Relaxed point defects in CaGa2O4 (Pnma)

Each is one defect in a periodic cell, named by the atoms that it adds and removes. Nearby atoms may have rearranged, and its site needn't be the most stable one. Unless it was free, the lattice is the bulk crystal's, which may come from another functional.

Ag in place of one Ca atom (AgCa31Ga64O128, charge -1), relaxed in r2SCAN:
224
Lattice="-9.1143 0 10.5643 -9.1143 0 -10.5643 -9.1143 -11.9355 0" pbc="T T T"
O -14.412 -6.721 -9.797
Ga -9.859 -0.739 -9.466
Ga -13.086 -5.226 -9.386
Ca -16.016 -8.309 -8.913
O -11.811 -3.732 -8.864
O -18.553 -11.19 -8.256
O -9.356 -2.233 -8.272
O -13.904 -8.207 -7.56
O -13.91 -5.224 -7.566
O -16.364 -6.71 -6.97
Ca -20.565 -11.19 -6.917
O -16.367 -9.66 -6.865
Ca -11.46 -5.221 -6.922
Ca -11.457 -2.236 -6.924
O -7.253 -0.784 -6.865
Ga -17.607 -11.189 -6.497
Ga -14.42 -9.702 -6.378
Ga -17.64 -8.2 -6.443
Ga -14.421 -6.719 -6.378
Ga -14.422 -3.732 -6.38
Ga -8.526 -2.243 -6.442
O -18.978 -9.689 -6.037
O -9.861 -3.734 -6.042
O -9.864 -0.755 -6.038
O -12.588 -9.69 -5.501
O -12.592 -6.71 -5.513
O -12.596 -3.73 -5.518
O -12.6 -0.749 -5.518
O -14.729 -11.19 -5.031
O -14.734 -8.195 -5.031
O -14.745 -5.22 -5.046
O -14.746 -2.239 -5.048
O -17.492 -11.19 -4.517
O -17.489 -8.193 -4.497
O -17.482 -5.22 -4.513
O -8.368 -5.223 -4.514
O -8.375 -2.251 -4.497
Ga -22.034 -11.19 -4.186
Ga -12.914 -11.19 -4.179
Ga -12.917 -8.205 -4.178
Ga -12.92 -5.223 -4.185
Ga -12.919 -2.241 -4.184
Ga -18.814 -9.701 -4.105
Ga -18.815 -6.714 -4.099
Ga -9.7 -6.714 -4.106
Ga -9.701 -3.73 -4.099
Ga -9.7 -0.744 -4.106
Ca -15.884 -9.697 -3.655
Ca -6.77 -0.747 -3.655
O -20.094 -11.19 -3.581
O -20.092 -8.202 -3.581
O -10.972 -8.2 -3.582
Ca -15.88 -6.71 -3.636
O -10.974 -5.221 -3.585
Ca -15.879 -3.729 -3.639
Ca -6.766 -3.734 -3.636
O -10.979 -2.242 -3.581
O -22.54 -9.697 -3.002
O -13.426 -9.697 -2.988
O -13.426 -6.71 -2.991
O -13.43 -3.735 -3
O -13.426 -0.748 -3.002
O -4.311 -0.748 -2.989
O -17.985 -9.698 -2.282
O -17.986 -6.708 -2.278
O -8.873 -6.71 -2.288
O -17.988 -3.734 -2.288
O -8.872 -3.736 -2.279
O -8.87 -0.747 -2.282
O -24.64 -11.19 -1.715
O -15.534 -11.19 -1.698
O -15.534 -8.202 -1.695
O -15.532 -5.219 -1.693
O -6.418 -5.225 -1.693
O -15.528 -2.241 -1.708
O -6.42 -2.242 -1.695
Ca -20.436 -9.696 -1.638
Ca -11.32 -9.696 -1.636
Ca -20.435 -6.709 -1.64
Ca -11.326 -6.712 -1.637
Ca -11.321 -3.734 -1.64
Ca -11.322 -0.748 -1.638
Ca -2.206 -0.748 -1.636
Ga -23.365 -9.701 -1.181
Ga -14.26 -9.697 -1.178
Ga -14.259 -6.71 -1.174
Ga -14.256 -3.724 -1.174
Ga -5.145 -3.734 -1.174
Ga -14.251 -0.743 -1.181
Ga -5.146 -0.747 -1.178
Ga -17.475 -11.19 -1.097
Ga -17.476 -8.204 -1.096
Ga -8.371 -8.205 -1.106
Ga -17.476 -5.218 -1.09
Ga -8.361 -5.226 -1.09
Ga -17.486 -2.239 -1.106
Ga -8.362 -2.24 -1.095
O -22.032 -11.19 -0.77
O -12.93 -11.19 -0.763
O -22.021 -8.189 -0.783
O -12.932 -8.203 -0.764
O -12.925 -5.222 -0.763
O -12.907 -2.255 -0.783
O -3.818 -2.241 -0.764
O -19.294 -11.19 -0.234
O -10.198 -11.19 -0.237
O -19.297 -8.201 -0.232
O -10.206 -8.194 -0.235
O -19.301 -5.22 -0.23
O -10.186 -5.224 -0.23
O -19.322 -2.25 -0.235
O -10.183 -2.243 -0.232
O -17.152 -9.695 0.238
O -8.074 -9.673 0.19
O -17.15 -6.707 0.24
O -8.038 -6.722 0.237
O -17.153 -3.722 0.237
O -8.036 -3.736 0.24
O -17.189 -0.77 0.19
O -8.038 -0.749 0.238
O -23.478 -9.661 0.743
O -14.364 -0.783 0.743
O -14.422 -9.696 0.764
O -14.417 -6.708 0.768
O -14.413 -3.722 0.767
O -5.304 -3.735 0.768
O -5.308 -0.747 0.764
Ga -18.981 -9.697 1.101
Ga -9.858 -9.705 1.098
Ga -18.974 -6.71 1.102
Ga -9.858 -6.722 1.101
Ga -18.974 -3.722 1.101
Ga -9.86 -3.734 1.102
Ga -9.867 -0.746 1.101
Ga -22.249 -11.19 1.191
Ga -13.083 -11.19 1.179
Ga -22.186 -8.205 1.169
Ga -13.084 -8.204 1.177
Ga -13.086 -5.218 1.178
Ga -13.072 -2.239 1.169
Ga -3.97 -2.239 1.177
Ca -16.018 -11.189 1.64
Ca -16.018 -8.194 1.643
Ca -6.902 -5.256 1.645
Ca -16.017 -5.187 1.645
Ca -6.904 -2.249 1.643
Ag -25.138 -11.189 1.657
O -20.91 -9.693 1.701
O -11.821 -9.691 1.693
O -20.918 -6.71 1.699
O -11.811 -6.711 1.7
O -11.804 -3.733 1.699
Ca -16.017 -2.134 1.651
O -11.796 -0.75 1.7
O -2.708 -0.752 1.694
O -18.462 -11.189 2.286
O -18.465 -8.202 2.288
O -9.355 -8.211 2.292
O -18.47 -5.218 2.29
O -9.355 -5.226 2.29
O -9.352 -2.241 2.288
O -22.951 -11.189 3.041
O -13.917 -11.189 2.997
O -13.915 -8.203 2.997
O -13.91 -5.219 2.998
O -13.906 -2.236 3.004
O -4.802 -2.239 2.997
Ca -20.578 -11.19 3.639
O -16.366 -9.696 3.585
Ca -20.578 -8.207 3.643
Ca -11.457 -8.208 3.64
O -16.366 -6.712 3.588
Ca -11.46 -5.223 3.642
O -16.365 -3.734 3.594
O -7.252 -3.732 3.588
Ca -11.464 -2.237 3.643
O -7.252 -0.747 3.585
Ga -17.642 -11.189 4.104
Ga -17.641 -8.203 4.106
Ga -17.638 -5.22 4.108
Ga -8.524 -5.224 4.108
Ga -8.528 -2.24 4.106
Ga -14.422 -9.696 4.185
Ga -14.422 -6.711 4.184
Ga -14.422 -3.724 4.186
Ga -14.421 -0.741 4.186
Ga -5.308 -0.746 4.185
O -18.971 -9.695 4.517
O -18.973 -6.712 4.517
O -9.861 -6.71 4.522
O -9.859 -3.732 4.517
O -9.857 -0.749 4.517
O -12.599 -9.695 5.047
O -12.596 -6.714 5.046
O -12.592 -3.735 5.05
O -12.588 -0.755 5.063
O -14.747 -11.189 5.516
O -14.746 -8.203 5.517
O -14.745 -5.222 5.518
O -14.735 -2.248 5.532
O -17.479 -11.19 6.04
O -17.48 -8.201 6.046
O -8.367 -2.242 6.046
Ga -12.919 -8.204 6.38
Ga -12.92 -5.222 6.379
Ga -12.917 -2.24 6.385
Ga -18.814 -9.698 6.459
Ga -9.701 -3.73 6.459
Ga -9.7 -0.746 6.459
Ca -15.883 -9.697 6.927
Ca -15.879 -6.714 6.925
Ca -6.769 -0.747 6.927
O -20.088 -11.19 6.979
O -10.974 -5.222 6.979
O -10.973 -2.243 6.982
O -13.429 -6.71 7.564
O -13.427 -3.734 7.573
O -17.991 -9.699 8.263
O -8.877 -0.744 8.263
O -15.527 -8.203 8.856
Ca -11.326 -3.732 8.927
Ga -14.255 -6.719 9.39
Ga -17.458 -11.189 9.487
O -12.925 -5.222 9.802

Ag in place of one Ca atom (AgCa31Ga64O128, atomic moments summing to 1 μB), relaxed in r2SCAN:
224
Lattice="-9.1143 0 10.5643 -9.1143 0 -10.5643 -9.1143 -11.9355 0" pbc="T T T"
O -14.414 -6.721 -9.795
Ga -9.88 -0.736 -9.45
Ga -13.085 -5.215 -9.388
Ca -16.026 -8.269 -8.887
O -11.807 -3.725 -8.873
O -18.54 -11.189 -8.274
O -9.356 -2.234 -8.28
O -13.901 -8.203 -7.574
O -13.909 -5.222 -7.57
O -16.362 -6.711 -6.977
Ca -20.556 -11.189 -6.916
O -16.36 -9.667 -6.927
Ca -11.458 -5.22 -6.924
Ca -11.456 -2.237 -6.925
O -7.247 -0.776 -6.927
Ga -17.58 -11.189 -6.534
Ga -14.423 -9.708 -6.403
Ga -17.639 -8.208 -6.446
Ga -14.419 -6.714 -6.379
Ga -14.42 -3.73 -6.384
Ga -8.525 -2.235 -6.446
O -18.97 -9.688 -6.051
O -9.856 -0.755 -6.051
O -9.859 -3.732 -6.047
O -12.591 -9.692 -5.51
O -12.592 -6.71 -5.517
O -12.596 -3.731 -5.518
O -12.597 -0.748 -5.519
O -14.733 -11.189 -5.057
O -14.737 -8.199 -5.05
O -14.744 -2.237 -5.051
O -14.743 -5.219 -5.048
O -17.485 -11.19 -4.538
O -17.486 -8.197 -4.505
O -17.482 -5.221 -4.517
O -8.369 -5.222 -4.517
O -8.372 -2.246 -4.505
Ga -22.03 -11.19 -4.195
Ga -12.922 -11.19 -4.188
Ga -12.922 -8.206 -4.186
Ga -12.919 -5.222 -4.184
Ga -12.916 -2.242 -4.19
Ga -18.809 -9.704 -4.118
Ga -18.815 -6.716 -4.104
Ga -9.703 -6.711 -4.11
Ga -9.701 -3.728 -4.104
Ga -9.696 -0.74 -4.118
Ca -15.883 -9.7 -3.662
Ca -6.769 -0.743 -3.662
O -20.092 -11.19 -3.59
O -20.092 -8.204 -3.585
O -10.974 -8.203 -3.586
Ca -15.88 -6.714 -3.643
O -10.976 -5.221 -3.584
Ca -15.878 -3.732 -3.647
Ca -6.766 -3.729 -3.643
O -10.979 -2.239 -3.585
O -22.539 -9.7 -3.003
O -13.429 -9.698 -2.995
O -13.427 -6.711 -2.994
O -13.429 -3.727 -2.992
O -13.424 -0.745 -3.003
O -4.314 -0.747 -2.995
O -17.988 -9.7 -2.289
O -17.988 -6.711 -2.283
O -8.872 -6.707 -2.291
O -17.986 -3.736 -2.291
O -8.875 -3.733 -2.283
O -8.873 -0.744 -2.289
O -24.654 -11.19 -1.711
O -15.536 -11.19 -1.703
O -15.534 -8.203 -1.699
O -15.533 -5.218 -1.695
O -6.419 -5.226 -1.695
O -15.534 -2.231 -1.704
O -6.42 -2.241 -1.699
Ca -20.426 -9.698 -1.647
Ca -11.335 -9.697 -1.643
Ca -20.437 -6.713 -1.64
Ca -11.326 -6.713 -1.64
Ca -11.323 -3.731 -1.64
Ca -11.312 -0.746 -1.647
Ca -2.22 -0.748 -1.643
Ga -23.359 -9.698 -1.21
Ga -14.265 -9.698 -1.181
Ga -14.26 -6.713 -1.178
Ga -14.261 -3.728 -1.172
Ga -5.146 -3.731 -1.178
Ga -14.244 -0.745 -1.209
Ga -5.151 -0.746 -1.181
Ga -17.477 -11.19 -1.104
Ga -17.477 -8.207 -1.104
Ga -8.363 -8.183 -1.119
Ga -17.475 -5.225 -1.096
Ga -8.361 -5.22 -1.096
Ga -17.475 -2.261 -1.118
Ga -8.363 -2.238 -1.103
O -22.043 -11.19 -0.763
O -12.932 -11.19 -0.766
O -22.044 -8.213 -0.76
O -12.927 -8.204 -0.766
O -12.926 -5.218 -0.764
O -12.93 -2.231 -0.759
O -3.813 -2.24 -0.766
O -10.194 -11.189 -0.251
O -19.304 -11.19 -0.236
O -19.301 -8.202 -0.236
O -10.176 -8.215 -0.241
O -19.299 -5.217 -0.234
O -10.184 -5.227 -0.234
O -19.289 -2.228 -0.241
O -10.187 -2.242 -0.236
O -17.157 -9.696 0.231
O -8.07 -9.704 0.226
O -17.152 -6.709 0.234
O -8.034 -6.729 0.23
O -17.148 -3.715 0.23
O -8.038 -3.734 0.234
O -17.184 -0.74 0.227
O -8.043 -0.748 0.232
O -23.516 -9.683 0.744
O -14.402 -0.76 0.745
O -14.423 -9.696 0.762
O -14.417 -6.711 0.764
O -14.415 -3.723 0.769
O -5.303 -3.732 0.764
O -5.309 -0.747 0.762
Ga -18.977 -9.696 1.096
Ga -9.88 -9.706 1.114
Ga -18.972 -6.71 1.098
Ga -9.857 -6.72 1.099
Ga -18.972 -3.723 1.099
Ga -9.858 -3.734 1.099
Ga -9.863 -0.748 1.096
Ag -25.047 -11.189 1.233
Ga -22.174 -11.19 1.194
Ga -13.089 -11.189 1.176
Ga -22.182 -8.178 1.186
Ga -13.088 -8.206 1.175
Ga -13.085 -5.229 1.177
Ga -13.069 -2.267 1.188
Ga -3.973 -2.237 1.175
Ca -16.021 -11.19 1.636
Ca -16.02 -8.199 1.638
Ca -16.016 -5.201 1.64
Ca -6.902 -5.242 1.639
Ca -6.905 -2.245 1.638
O -20.919 -9.686 1.689
O -11.82 -9.694 1.691
O -20.918 -6.705 1.697
O -11.807 -6.718 1.691
O -11.804 -3.739 1.697
Ca -16.026 -2.174 1.678
O -11.806 -0.757 1.69
O -2.706 -0.749 1.69
O -18.471 -11.19 2.285
O -18.468 -8.204 2.284
O -9.355 -8.21 2.284
O -18.465 -5.217 2.284
O -9.351 -5.227 2.284
O -9.354 -2.24 2.285
O -22.95 -11.189 3.004
O -13.916 -11.189 2.992
O -13.915 -8.203 2.993
O -13.91 -5.221 2.994
O -13.903 -2.239 2.99
O -4.801 -2.239 2.992
O -16.366 -9.698 3.586
Ca -20.571 -8.206 3.649
Ca -11.455 -8.206 3.64
O -16.365 -6.712 3.585
Ca -11.458 -5.224 3.641
O -16.363 -3.732 3.587
O -7.251 -3.732 3.585
Ca -11.457 -2.238 3.649
O -7.252 -0.746 3.586
Ca -20.574 -11.19 3.651
Ga -17.639 -11.19 4.103
Ga -17.638 -8.202 4.102
Ga -17.638 -5.218 4.105
Ga -8.523 -5.226 4.105
Ga -8.524 -2.241 4.102
Ga -14.418 -9.697 4.177
Ga -14.421 -6.713 4.181
Ga -14.42 -3.728 4.185
Ga -14.426 -0.733 4.161
Ga -5.304 -0.746 4.177
O -18.969 -9.696 4.515
O -18.971 -6.712 4.514
O -9.858 -6.712 4.518
O -9.857 -3.732 4.515
O -9.856 -0.748 4.515
O -12.597 -9.696 5.045
O -12.596 -6.714 5.047
O -12.593 -3.734 5.048
O -12.592 -0.752 5.053
O -14.745 -11.189 5.512
O -14.744 -8.206 5.514
O -14.743 -5.224 5.517
O -14.738 -2.243 5.514
O -17.485 -11.19 6.049
O -17.484 -8.204 6.045
O -8.369 -2.239 6.045
Ga -12.916 -8.203 6.375
Ga -12.919 -5.223 6.38
Ga -12.923 -2.238 6.378
Ga -18.821 -9.695 6.452
Ga -9.703 -3.733 6.454
Ga -9.707 -0.749 6.453
Ca -15.883 -9.696 6.906
Ca -15.879 -6.712 6.917
Ca -6.768 -0.747 6.906
O -20.086 -11.19 6.979
O -10.975 -5.222 6.98
O -10.974 -2.241 6.978
O -13.429 -6.718 7.572
O -13.428 -3.733 7.57
O -17.986 -9.687 8.272
O -8.871 -0.757 8.273
O -15.535 -8.213 8.86
Ca -11.326 -3.73 8.924
Ga -17.515 -11.19 9.423
Ga -14.262 -6.715 9.392
O -12.926 -5.226 9.8

Pd in place of one Ga atom (Ca16Ga31O64Pd, charge -1), loosely relaxed in r2SCAN:
112
Lattice="-9.1143 -5.9678 0 9.1143 -5.9678 0 0 -5.9678 10.5643" pbc="T T T"
O 1.077 -9.699 0.232
O -8.038 -6.723 0.222
O 1.073 -6.714 0.231
O 1.066 -3.748 0.219
O 3.828 -3.759 0.748
O 3.799 -9.709 0.776
O -5.297 -6.726 0.763
O 3.811 -6.721 0.764
Ga -0.753 -9.686 1.08
Ga -0.75 -6.709 1.094
Ga 8.362 -6.729 1.081
Ga -0.751 -3.732 1.097
Ga -3.952 -8.221 1.162
Ga 5.136 -8.212 1.183
Ga -3.99 -5.226 1.18
Ga 5.162 -5.233 1.185
Ca -6.87 -8.258 1.564
Ca 2.216 -5.242 1.643
Ca 2.17 -11.239 1.749
O -2.677 -9.708 1.673
Ca 2.198 -8.218 1.653
O -2.693 -6.699 1.668
O 6.423 -6.718 1.695
O -2.699 -3.73 1.691
O -0.246 -11.195 2.21
O -0.251 -8.199 2.273
O -0.244 -5.219 2.275
O -0.248 -2.241 2.277
O -4.693 -8.262 2.984
O 4.326 -8.206 2.999
O -4.788 -5.224 3.001
O 4.334 -5.237 2.995
O -7.04 -7.028 3.417
O 1.875 -9.604 3.586
Ca 6.782 -8.19 3.634
Ca -2.396 -8.135 3.615
O 1.86 -6.717 3.585
Ca -2.339 -5.193 3.642
O 1.886 -3.801 3.575
Ca -2.269 -11.12 3.696
Pd 0.542 -11.21 4.109
Ga -8.447 -8.2 4.073
Ga 0.53 -8.206 4.126
Ga 0.597 -5.221 4.109
Ga -5.298 -9.712 4.175
Ga 3.799 -9.697 4.187
Ga -5.295 -6.76 4.151
Ga 3.808 -6.716 4.182
O -0.751 -12.724 4.542
O -0.746 -6.641 4.525
O -0.727 -3.712 4.509
O -0.955 -9.382 4.643
O 5.634 -9.691 5.049
O -3.516 -9.706 5.073
O -3.49 -6.701 5.057
O 5.643 -6.708 5.05
O -5.635 -11.205 5.523
O 3.472 -11.19 5.502
O -5.618 -8.219 5.524
O 3.496 -8.2 5.525
O 0.766 -14.163 6.041
O 0.712 -11.156 6.132
O 0.757 -8.161 6.079
O 0.754 -5.202 6.062
Ga -3.816 -11.188 6.386
Ga 5.297 -11.19 6.374
Ga 8.545 -9.686 6.446
Ga -3.806 -8.21 6.389
Ga 5.312 -8.202 6.376
Ga -0.585 -12.678 6.487
Ga -0.623 -9.649 6.475
Ga -0.591 -6.695 6.466
Ca 2.35 -12.674 6.9
Ca -6.759 -9.693 6.921
Ca 2.331 -9.682 6.908
Ca 2.345 -6.705 6.924
O -1.856 -14.169 6.984
O -1.879 -11.186 6.997
O -1.866 -5.204 6.98
O -1.89 -8.164 7.055
O -4.315 -12.685 7.574
O 4.784 -12.678 7.569
O -4.326 -9.701 7.585
O 4.8 -9.7 7.563
O 0.246 -15.658 8.278
O 0.245 -12.682 8.286
O 0.231 -9.686 8.283
O 0.24 -6.7 8.285
O 2.693 -14.174 8.866
Ca -2.221 -12.68 8.93
O -6.419 -11.191 8.863
O 2.692 -11.191 8.857
Ca -2.226 -9.698 8.933
Ca 6.911 -9.701 8.914
O 2.696 -8.21 8.871
Ca -2.217 -6.711 8.929
Ga -5.149 -12.682 9.389
Ga 3.964 -12.685 9.384
Ga -5.156 -9.701 9.399
Ga 3.974 -9.71 9.372
Ga 0.756 -14.175 9.467
Ga -8.353 -11.187 9.476
Ga 0.748 -11.187 9.461
Ga 0.743 -8.201 9.456
O -3.809 -14.183 9.788
O -3.82 -11.191 9.802
O 5.305 -11.199 9.794
O -3.82 -8.21 9.805
O -1.074 -14.168 10.314
O -1.077 -11.192 10.321
O 8.042 -11.19 10.315
O -1.078 -8.213 10.323

Pd in place of one Ga atom (Ca16Ga31O64Pd, charge +1), loosely relaxed in r2SCAN:
112
Lattice="-9.1143 -5.9678 0 9.1143 -5.9678 0 0 -5.9678 10.5643" pbc="T T T"
O 1.075 -9.698 0.239
O -8.039 -6.712 0.239
O 1.058 -6.722 0.239
O 1.06 -3.722 0.239
O 3.815 -9.701 0.767
O -5.3 -6.712 0.767
O 3.8 -6.716 0.763
O 3.8 -3.73 0.764
Ga -0.756 -9.705 1.102
Ga -0.778 -6.746 1.137
Ga 8.359 -6.706 1.103
Ga -0.774 -3.7 1.137
Ga -3.971 -8.209 1.18
Ga 5.145 -8.206 1.181
Ga -3.981 -5.223 1.185
Ga 5.14 -5.224 1.178
Ca 2.211 -11.189 1.644
O -2.698 -9.697 1.695
Ca -6.885 -8.193 1.66
Ca 2.229 -8.219 1.66
O -2.691 -6.71 1.696
O 6.417 -6.718 1.696
Ca 2.222 -5.224 1.661
O -2.688 -3.736 1.696
O -0.239 -11.189 2.283
O -0.226 -8.213 2.283
O -0.246 -5.223 2.265
O -0.225 -2.231 2.282
O -4.796 -8.206 2.996
O 4.318 -8.208 2.997
O -4.794 -5.223 3
O 4.314 -5.223 2.995
O 1.863 -12.681 3.589
Ca -2.353 -11.19 3.638
O 1.862 -9.698 3.589
O 1.859 -6.713 3.582
O 1.859 -3.731 3.581
Ca -2.354 -8.21 3.654
Ca 6.76 -8.204 3.654
Ca -2.354 -5.223 3.659
Ga 0.587 -11.19 4.098
Ga -8.525 -8.205 4.108
Ga 0.589 -8.205 4.107
Ga 0.584 -5.222 4.105
Ga -5.308 -9.7 4.186
Ga 3.806 -9.7 4.187
Ga -5.306 -6.715 4.187
Ga 3.807 -6.714 4.186
O -0.749 -12.683 4.498
O -0.748 -9.699 4.498
O -0.745 -6.716 4.51
O -0.744 -3.729 4.51
O -3.485 -9.702 5.055
O 5.628 -9.696 5.057
O -3.486 -6.718 5.057
O 5.63 -6.713 5.055
O -5.634 -11.19 5.515
O 3.48 -11.191 5.516
O -5.635 -8.21 5.514
O 3.478 -8.204 5.514
O 0.739 -5.223 6.046
O 0.73 -14.167 6.056
O 0.726 -11.192 6.053
O 0.73 -8.215 6.056
Ga -0.608 -12.681 6.427
Ga -3.816 -11.191 6.382
Ga 5.301 -11.19 6.386
Ga -0.608 -9.704 6.427
Ga -3.816 -8.209 6.383
Ga 5.298 -8.205 6.383
Ga 8.519 -9.703 6.456
Ga -0.595 -6.712 6.456
Ca 2.343 -12.688 6.91
Ca -6.772 -9.699 6.919
Ca 2.343 -9.696 6.91
Ca 2.342 -6.713 6.918
O -1.861 -14.17 6.983
O -1.856 -11.191 6.987
O -1.86 -8.213 6.983
O -1.868 -5.223 6.981
O -4.318 -12.682 7.573
O 4.79 -12.685 7.571
O -4.318 -9.7 7.573
O 4.79 -9.698 7.573
O 0.235 -15.675 8.276
O 0.256 -12.721 8.282
O 0.257 -9.659 8.282
O 0.236 -6.706 8.277
O 2.708 -11.192 8.827
O 2.689 -14.176 8.875
Ca -2.232 -12.698 8.908
O -6.417 -11.19 8.872
Ca -2.23 -9.683 8.908
Ca 6.9 -9.703 8.927
O 2.691 -8.205 8.874
Ca -2.215 -6.711 8.927
Ga -5.148 -12.678 9.389
Ga 3.981 -12.704 9.388
Ga -5.146 -9.7 9.389
Ga 3.981 -9.679 9.39
Ga 0.755 -14.222 9.47
Ga -8.362 -11.189 9.466
Pd 0.753 -11.19 9.498
Ga 0.757 -8.158 9.47
O -3.811 -14.174 9.804
O -3.795 -11.19 9.809
O 5.288 -11.191 9.799
O -3.81 -8.209 9.805
O -1.071 -14.17 10.333
O -1.07 -11.192 10.302
O 8.041 -11.191 10.33
O -1.069 -8.211 10.335

Pd in place of one Ga atom (Ca16Ga31O64Pd, charge +3), loosely relaxed in r2SCAN:
112
Lattice="-9.1143 -5.9678 0 9.1143 -5.9678 0 0 -5.9678 10.5643" pbc="T T T"
O 1.082 -6.698 0.221
O 1.036 -9.698 0.272
O -8.097 -6.672 0.318
O 1.074 -3.704 0.259
O 3.817 -9.692 0.77
O -5.312 -6.712 0.768
O 3.834 -6.698 0.77
O 3.809 -3.722 0.761
Ga -0.824 -9.538 0.982
Ga 8.261 -6.833 0.983
Ga -0.747 -6.649 1.082
Ga 5.136 -5.194 1.144
Ga -0.738 -3.734 1.109
Ga -3.992 -8.188 1.153
Ga 5.138 -8.205 1.182
Ga -3.946 -5.218 1.182
Ca 2.294 -11.168 1.625
Ca -6.893 -8.208 1.639
Ca 2.235 -8.177 1.57
Ca 2.226 -5.21 1.638
O -2.712 -9.657 1.666
O -2.693 -6.697 1.686
O 6.438 -6.704 1.704
O -2.683 -3.714 1.698
O -0.227 -8.121 2.237
O -0.232 -5.194 2.3
O -0.261 -2.181 2.304
O -0.463 -10.72 2.589
O -4.793 -8.204 3.002
O 4.319 -8.204 3.002
O -4.793 -5.227 3.002
O 4.313 -5.218 2.995
Ca -2.552 -11.276 3.636
O 1.892 -9.685 3.596
Ca -2.398 -8.173 3.581
Ca 6.768 -8.24 3.645
O 1.886 -6.691 3.569
Ca -2.337 -5.221 3.648
O 1.867 -3.736 3.588
O -7.196 -6.798 3.661
O -0.721 -9.95 3.852
Ga 0.65 -8.099 4
Ga -8.508 -8.289 4.134
Ga 0.592 -5.215 4.101
Pd 0.702 -11.279 4.177
Ga -5.303 -9.695 4.19
Ga 3.852 -9.7 4.195
Ga -5.235 -6.722 4.214
Ga 3.803 -6.723 4.191
O -0.742 -6.745 4.493
O -0.739 -3.733 4.532
O -0.685 -12.659 4.556
O -3.406 -9.7 5.057
O 5.637 -9.701 5.063
O -3.451 -6.721 5.066
O 5.642 -6.749 5.074
O -5.608 -11.192 5.51
O 3.487 -11.203 5.515
O -5.597 -8.232 5.523
O 3.458 -8.203 5.516
O 0.594 -8.408 5.899
O 0.742 -5.271 6.038
O 0.751 -14.197 6.069
O 0.757 -11.2 6.131
Ga -3.811 -11.19 6.401
Ga 5.313 -11.193 6.393
Ga -3.795 -8.221 6.396
Ga 5.301 -8.209 6.396
Ga -0.616 -6.73 6.437
Ga -0.59 -12.756 6.53
Ga 8.532 -9.732 6.482
Ga -0.589 -9.707 6.695
Ca 2.395 -12.72 6.947
Ca -6.76 -9.722 6.929
Ca 2.4 -9.701 6.931
Ca 2.342 -6.725 6.931
O -1.858 -14.187 6.985
O -1.821 -11.18 6.962
O -1.852 -8.229 7.007
O -1.856 -5.239 6.98
O -4.317 -12.675 7.57
O 4.809 -12.691 7.57
O -4.306 -9.708 7.578
O 4.794 -9.697 7.567
O 0.226 -15.687 8.3
O 0.265 -12.667 8.273
O 0.315 -9.71 8.321
O 0.25 -6.739 8.277
O 2.693 -14.183 8.88
Ca -2.235 -12.664 8.933
O -6.434 -11.195 8.884
O 2.71 -11.19 8.872
Ca 6.879 -9.692 8.902
O 2.686 -8.191 8.877
Ca -2.229 -6.707 8.896
Ca -2.271 -9.702 8.998
Ga 0.764 -14.165 9.443
Ga -5.147 -12.677 9.388
Ga 3.98 -12.674 9.393
Ga -5.157 -9.697 9.391
Ga 3.968 -9.691 9.388
Ga -8.36 -11.187 9.487
Ga 0.788 -11.197 9.493
Ga 0.78 -8.205 9.482
O -3.82 -14.166 9.786
O -3.826 -11.19 9.809
O 5.314 -11.182 9.787
O -3.816 -8.196 9.809
O -1.078 -14.12 10.269
O -1.06 -11.172 10.329
O -1.076 -8.234 10.289
O 8.037 -11.187 10.449
